Relaxed structures from a DFT study of these cases:
- bis(ethylcyclopentadienyl)ruthenium adsorbed on a full inhibitor layer of tris(dimethylamino)(methyl)silane (bound by SiMe(NMe2)3 + H* → SiC5H15N2* + C2H7N; 1.4 per nm²) on amorphous SiO2 with 4.1 OH per nm²
- the reaction O-H* + Ru(EtCp)2 → O-Ru(EtCp)* + EtCpH (Ru(EtCp)2 = bis(ethylcyclopentadienyl)ruthenium) at a full inhibitor layer of tris(dimethylamino)(methyl)silane (bound by SiMe(NMe2)3 + H* → SiC5H15N2* + C2H7N; 1.4 per nm²) on amorphous SiO2 with 4.1 OH per nm²
- the reaction O-[C5H15N2Si]* + Ru(EtCp)2 → O-Ru(EtCp)* + [C5H15N2Si]EtCp (Ru(EtCp)2 = bis(ethylcyclopentadienyl)ruthenium) at a full inhibitor layer of tris(dimethylamino)(methyl)silane (bound by SiMe(NMe2)3 + H* → SiC5H15N2* + C2H7N; 1.4 per nm²) on amorphous SiO2 with 4.1 OH per nm²
- bis(ethylcyclopentadienyl)ruthenium adsorbed on a full inhibitor layer of tris(dimethylamino)(methyl)silane (bound by SiMe(NMe2)3 + H* → SiC5H15N2* + C2H7N; 1.4 per nm²), less one molecule per cell, on amorphous SiO2 with 4.1 OH per nm²
- the reaction O-H* + Ru(EtCp)2 → O-Ru(EtCp)* + EtCpH (Ru(EtCp)2 = bis(ethylcyclopentadienyl)ruthenium) at a full inhibitor layer of tris(dimethylamino)(methyl)silane (bound by SiMe(NMe2)3 + H* → SiC5H15N2* + C2H7N; 1.4 per nm²), less one molecule per cell, on amorphous SiO2 with 4.1 OH per nm²
- the reaction O-[C5H15N2Si]* + Ru(EtCp)2 → O-Ru(EtCp)* + [C5H15N2Si]EtCp (Ru(EtCp)2 = bis(ethylcyclopentadienyl)ruthenium) at a full inhibitor layer of tris(dimethylamino)(methyl)silane (bound by SiMe(NMe2)3 + H* → SiC5H15N2* + C2H7N; 1.4 per nm²), less one molecule per cell, on amorphous SiO2 with 4.1 OH per nm²

They can include metastable forms and reference structures, such as a clean host or a free molecule. Learned potentials proposed many of the starting structures, and made any amorphous part.

A slab (C5H26N2O60Si30), relaxed in r2SCAN+rVV10 with the first 34 atoms held:
123
Lattice="12.0481 0 0 -0.1842 12.0409 0 0 0 27.5" pbc="T T F"
H 6.495 8.504 6
H 1.397 2.37 6.221
H 5.891 4.253 6.189
H 11.44 11.547 6.235
O 0.269 11.591 6.618
O 0.771 2.226 6.933
O 8.161 3.645 7.092
H 10.633 4.226 7.212
Si 6.606 3.958 7.436
Si 6.571 8.685 7.449
Si 0.771 0.764 7.654
O 7.192 10.182 7.743
H 2.94 4.14 7.884
Si 9.444 3.98 8.027
O 5.941 2.668 8.148
O 7.549 7.546 8.092
O 5.076 8.57 8.086
O 2.237 0.405 8.21
O 6.488 5.182 8.481
O 9.145 0.083 8.704
O 11.695 0.874 8.784
O 9.067 5.368 8.81
O 3.884 10.753 8.875
O 9.703 2.679 8.951
Si 7.654 6.183 8.968
Si 7.948 10.878 9
Si 3.326 0.06 9.347
Si 10.2 1.178 9.301
Si 4.285 9.267 9.312
O 8.806 9.659 9.647
O 2.968 8.441 9.835
O 6.863 11.426 10.101
O 5.329 9.28 10.562
O 2.308 11.819 10.685
Si 3.027 4.294 9.32
O 3.045 5.89 9.436
O 4.472 1.161 9.661
Si 5.361 2.512 9.66
O 4.389 3.745 9.993
O 1.815 3.572 10.119
O 7.345 6.415 10.543
Si 2.858 7.011 10.552
O 6.54 2.617 10.78
O 10.345 1.101 10.905
O 1.403 6.755 11.218
Si 9.173 9.491 11.225
O 11.76 3.267 11.535
O 10.635 10.068 11.518
Si 1.33 3.299 11.642
O 4.131 7.023 11.57
O 9.053 3.201 11.72
O 9.019 7.974 11.705
Si 7.083 11.508 11.705
Si 10.463 2.387 11.894
Si 4.978 8.38 11.913
Si 7.628 2.459 11.963
Si 7.702 7.065 11.981
Si 1.988 0.27 12.134
O 7.95 0.877 12.066
O 8.122 10.354 12.114
O 1.976 1.905 12.2
O 0.292 11.833 12.373
O 6.414 7.941 12.501
O 1.764 4.559 12.592
Si 1.175 6.087 12.684
O 5.812 11.382 12.705
Si 11.372 10.637 12.836
O 4.011 9.233 12.888
O 8.071 6.029 13.157
O 11.71 6.033 13.256
O 2.706 11.564 13.258
O 10.677 1.899 13.41
O 0.157 9.381 13.404
O 7.144 2.847 13.466
O 1.898 7.189 13.65
O 10.311 11.314 13.89
Si 3.318 10.228 13.964
Si 1.061 8.417 14.35
Si 5.867 11.361 14.353
Si 10.272 0.779 14.495
H 7.941 10.487 14.46
Si 8.369 6.444 14.727
H 2.928 1.877 14.821
Si 7.335 1.926 14.792
O 6.146 0.841 14.9
O 8.716 1.073 14.872
H 1.369 2.714 14.876
Si 11.454 6.174 14.888
O 8.348 8.051 14.888
O 2.229 9.43 14.874
O 7.079 10.434 14.892
O 4.5 10.746 14.936
H 7.526 8.548 14.974
O 9.878 6.002 15.127
O 0.009 7.657 15.327
C 2.206 2.367 15.483
O 0.265 5.081 15.676
O 7.294 5.765 15.71
O 11.165 0.952 15.801
H 7.205 4.802 15.75
H 2.689 3.256 15.913
O 7.216 2.986 16.025
H -0.044 4.256 16.141
N 1.753 1.439 16.508
H 3.54 0.338 16.573
H 9.662 2.816 16.815
H 6.933 2.655 16.879
Si 0.128 1.417 16.998
C 2.848 0.848 17.251
N 11.677 3.057 17.371
H 10.047 4.387 17.515
C 10.252 3.314 17.582
H 3.424 1.611 17.8
H 2.483 0.117 17.971
H 1.495 3.513 18.23
H -0.018 11.278 18.16
C 11.927 0.257 18.421
C 0.436 3.704 18.41
H 0.28 4.786 18.383
H 9.911 2.967 18.569
H 10.868 0.236 18.689
H 0.441 0.552 19.309
H 0.177 3.345 19.416

A slab (C19H44N2O60RuSi30), relaxed in r2SCAN+rVV10 with the first 34 atoms held:
156
Lattice="12.0481 0 0 -0.1842 12.0409 0 0 0 27.5" pbc="T T F"
H 6.495 8.504 6
H 1.397 2.37 6.221
H 5.891 4.253 6.189
H 11.44 11.547 6.235
O 0.269 11.591 6.618
O 0.771 2.226 6.933
O 8.161 3.645 7.092
H 10.633 4.226 7.212
Si 6.606 3.958 7.436
Si 6.571 8.685 7.449
Si 0.771 0.764 7.654
O 7.192 10.182 7.743
H 2.94 4.14 7.884
Si 9.444 3.98 8.027
O 5.941 2.668 8.148
O 7.549 7.546 8.092
O 5.076 8.57 8.086
O 2.237 0.405 8.21
O 6.488 5.182 8.481
O 9.145 0.083 8.704
O 11.695 0.874 8.784
O 9.067 5.368 8.81
O 3.884 10.753 8.875
O 9.703 2.679 8.951
Si 7.654 6.183 8.968
Si 7.948 10.878 9
Si 3.326 0.06 9.347
Si 10.2 1.178 9.301
Si 4.285 9.267 9.312
O 8.806 9.659 9.647
O 2.968 8.441 9.835
O 6.863 11.426 10.101
O 5.329 9.28 10.562
O 2.308 11.819 10.685
Si 3.026 4.294 9.323
O 3.051 5.891 9.446
O 4.472 1.161 9.661
Si 5.364 2.511 9.66
O 4.385 3.74 9.995
O 1.808 3.583 10.124
O 7.361 6.417 10.552
Si 2.858 7.014 10.559
O 6.548 2.625 10.768
O 10.374 1.115 10.901
O 1.407 6.754 11.233
Si 9.164 9.488 11.227
O 10.628 10.073 11.496
Si 1.325 3.31 11.648
O 11.756 3.293 11.558
O 4.128 7.035 11.585
O 9.057 3.208 11.739
O 9.027 7.973 11.729
Si 7.093 11.519 11.708
Si 10.465 2.391 11.902
Si 4.984 8.392 11.911
O 8.001 0.877 11.992
Si 7.631 2.448 11.957
Si 7.713 7.058 12.001
Si 1.984 0.284 12.124
O 8.11 10.343 12.115
O 1.966 1.915 12.206
O 0.302 11.817 12.358
O 6.418 7.946 12.503
O 1.783 4.559 12.606
Si 1.188 6.082 12.699
O 5.839 11.448 12.739
Si 11.388 10.615 12.809
O 4.025 9.266 12.877
O 8.033 6.03 13.199
O 2.718 11.603 13.246
O 11.73 6.019 13.29
O 0.168 9.335 13.338
O 10.696 1.873 13.407
O 7.106 2.786 13.445
O 1.919 7.184 13.661
H 5.542 6.138 13.938
Si 3.324 10.266 13.939
O 10.367 11.269 13.902
Si 1.07 8.421 14.323
Si 5.869 11.422 14.392
Si 10.267 0.739 14.472
H 7.924 10.551 14.665
O 8.688 0.923 14.751
Si 7.397 1.936 14.822
C 4.881 6.297 14.774
Si 8.323 6.343 14.809
O 2.215 9.469 14.831
Si 11.458 6.189 14.915
O 7.01 10.397 14.929
O 4.483 10.789 14.934
O 6.165 0.877 14.982
H 3.032 1.521 15.039
H 3.934 4.285 14.964
O 8.266 7.955 15.027
H 7.458 8.475 14.961
H 1.661 2.636 15.191
O 9.888 6.009 15.152
C 4.067 5.285 15.345
O 0.029 7.678 15.333
H 5.23 8.448 15.32
C 4.763 7.499 15.528
O 7.382 5.455 15.739
O 11.103 0.964 15.811
C 2.384 2.04 15.753
O 0.293 5.138 15.754
H 7.469 3.938 15.879
O 7.551 2.936 16.042
H 0.03 4.264 16.13
H 3.02 2.733 16.327
C 3.431 5.867 16.481
N 1.717 1.093 16.63
C 3.845 7.24 16.601
H 3.161 11.807 16.728
Ru 5.578 5.924 16.837
Si 0.076 1.281 17.04
H 9.789 3 16.963
H 2.773 9.003 16.99
H 2.714 5.37 17.114
C 2.658 0.295 17.394
N 11.857 2.969 17.42
H 6.676 9.063 17.382
H 8.682 7.546 17.55
C 3.314 8.252 17.57
C 10.484 3.388 17.708
H 10.424 4.48 17.686
H 8.31 4.895 17.702
H 4.147 8.793 18.03
H 1.954 11.596 18.002
H 3.27 0.921 18.063
H 6.192 3.313 18.095
H 1.747 3.186 18.219
H 1.506 7.219 18.155
H 8.042 9.84 18.173
H 11.607 11.143 18.164
C 6.281 4.371 18.293
C 7.31 9.038 18.27
C 11.656 0.152 18.435
C 0.727 3.519 18.418
H 0.705 4.613 18.378
C 8 7.687 18.394
C 7.593 5.088 18.494
C 7.082 6.514 18.464
C 2.382 7.671 18.626
H 10.597 0.293 18.664
H 10.148 3.058 18.702
C 5.246 5.172 18.82
C 5.747 6.515 18.916
H 4.25 4.849 19.089
H 6.69 9.258 19.143
H 2.87 6.905 19.231
H 0.177 0.344 19.347
H 5.186 7.374 19.251
H 8.634 7.672 19.293
H 2.03 8.454 19.3
H 0.457 3.217 19.441
H 8.072 4.846 19.458

A slab (C12H34N2O60RuSi30), relaxed in r2SCAN+rVV10 with the first 34 atoms held:
139
Lattice="12.0481 0 0 -0.1842 12.0409 0 0 0 27.5" pbc="T T F"
H 6.495 8.504 6
H 1.397 2.37 6.221
H 5.891 4.253 6.189
H 11.44 11.547 6.235
O 0.269 11.591 6.618
O 0.771 2.226 6.933
O 8.161 3.645 7.092
H 10.633 4.226 7.212
Si 6.606 3.958 7.436
Si 6.571 8.685 7.449
Si 0.771 0.764 7.654
O 7.192 10.182 7.743
H 2.94 4.14 7.884
Si 9.444 3.98 8.027
O 5.941 2.668 8.148
O 7.549 7.546 8.092
O 5.076 8.57 8.086
O 2.237 0.405 8.21
O 6.488 5.182 8.481
O 9.145 0.083 8.704
O 11.695 0.874 8.784
O 9.067 5.368 8.81
O 3.884 10.753 8.875
O 9.703 2.679 8.951
Si 7.654 6.183 8.968
Si 7.948 10.878 9
Si 3.326 0.06 9.347
Si 10.2 1.178 9.301
Si 4.285 9.267 9.312
O 8.806 9.659 9.647
O 2.968 8.441 9.835
O 6.863 11.426 10.101
O 5.329 9.28 10.562
O 2.308 11.819 10.685
Si 3.028 4.283 9.321
O 3.05 5.88 9.43
O 4.471 1.16 9.659
Si 5.364 2.508 9.658
O 4.393 3.741 10
O 1.82 3.548 10.115
Si 2.855 7.007 10.538
O 7.358 6.407 10.55
O 6.551 2.606 10.764
O 10.357 1.104 10.904
O 1.391 6.753 11.184
Si 9.166 9.486 11.229
O 11.762 3.264 11.542
O 10.624 10.072 11.533
Si 1.331 3.295 11.643
O 4.13 7.022 11.555
O 9.054 3.198 11.724
O 9.024 7.969 11.719
Si 7.081 11.506 11.708
Si 10.463 2.384 11.902
Si 4.986 8.373 11.903
O 7.978 0.865 12.043
Si 7.633 2.442 11.952
Si 7.714 7.047 11.998
Si 1.986 0.268 12.134
O 8.101 10.333 12.114
O 1.978 1.905 12.22
O 0.294 11.828 12.391
O 6.414 7.921 12.501
O 1.771 4.573 12.56
Si 1.181 6.097 12.658
O 5.817 11.41 12.72
H 4.881 4.811 12.914
O 4.038 9.223 12.897
Si 11.35 10.65 12.854
O 8.066 6.02 13.185
O 2.724 11.553 13.232
O 11.735 6.028 13.267
O 10.672 1.901 13.42
O 7.099 2.822 13.431
O 0.119 9.395 13.452
O 1.902 7.23 13.59
C 4.486 4.899 13.916
O 10.277 11.333 13.89
Si 3.339 10.231 13.956
Si 1.073 8.429 14.342
H 3.842 2.799 14.384
H 4.761 7.082 14.418
Si 5.866 11.39 14.373
Si 10.224 0.795 14.506
H 7.92 10.439 14.481
C 3.923 3.83 14.698
C 4.427 6.097 14.707
Si 7.286 1.967 14.812
Si 8.375 6.341 14.784
O 6.112 0.867 14.922
O 8.672 1.113 14.862
Si 11.505 6.167 14.902
O 2.244 9.436 14.862
O 7.057 10.439 14.911
O 4.497 10.758 14.943
O 8.207 7.935 15.036
H 7.363 8.396 15.03
O 9.935 6.066 15.131
H 2.247 0.479 15.399
O 0.09 7.632 15.356
Ru 5.632 4.666 15.617
H 1.758 2.161 15.662
O 0.303 5.055 15.688
O 7.544 5.364 15.732
O 11.098 0.95 15.824
H 7.712 3.86 15.993
C 3.548 4.362 15.96
C 3.865 5.766 15.98
C 2.179 1.278 16.147
O 7.155 3.005 16.056
H -0.004 4.224 16.124
H 3.202 1.516 16.464
H 9.626 2.983 16.727
H 3.12 3.81 16.781
H 4.2 7.626 16.931
H 2.549 7.035 17.019
C 3.6 6.725 17.092
N 1.367 0.878 17.283
Si 11.768 1.293 17.278
H 10.143 4.562 17.322
H 1.843 10.903 17.321
N 11.602 3.031 17.446
C 10.207 3.485 17.5
C 1.736 11.774 17.983
H 0.367 4.737 18.371
H 10.696 11.337 18.43
H 2.731 12.013 18.374
H 9.775 0.66 18.547
H 1.356 3.269 18.502
H 9.738 3.274 18.47
C 0.336 3.654 18.518
C 3.868 6.156 18.48
C 10.83 0.376 18.586
H 4.909 5.84 18.574
H 3.234 5.291 18.684
H 1.104 11.49 18.823
H 3.666 6.903 19.249
H 11.955 3.458 19.51
H 11.195 0.592 19.592
